Relaxed crystal structures

HfTi4Bi4 (I4/m), no spin, relaxed in r2SCAN:
{"group": "I4/m", "cell": {"a": 10.802, "c": 3.681}, "sites": [["Hf", "2a", 0, 0, 0], ["Ti", "8h", 0.3116, 0.3839, 0], ["Bi", "8h", 0.065, 0.2833, 0]]}

HfTi4Bi4 (I4/m), relaxed in PBEsol:
{"group": "I4/m", "cell": {"a": 10.63, "c": 3.628}, "sites": [["Hf", "2a", 0, 0, 0], ["Ti", "8h", 0.3125, 0.3783, 0], ["Bi", "8h", 0.0595, 0.2888, 0]]}

HfTiIr (Imma), relaxed in r2SCAN:
{"group": "Imma", "cell": {"a": 5.309, "b": 5.464, "c": 7.102}, "sites": [["Hf", "4e", 0, 0.25, 0.6314], ["Ti", "4c", 0.25, 0.25, 0.25], ["Ir", "4a", 0, 0, 0]]}

HfTiIr (I4mm), relaxed in r2SCAN:
{"group": "I4mm", "cell": {"a": 3.156, "c": 10.202}, "sites": [["Ir", "2a", 0, 0, 0], ["Ti", "2a", 0, 0, 0.3497], ["Hf", "2a", 0, 0, 0.6675]]}
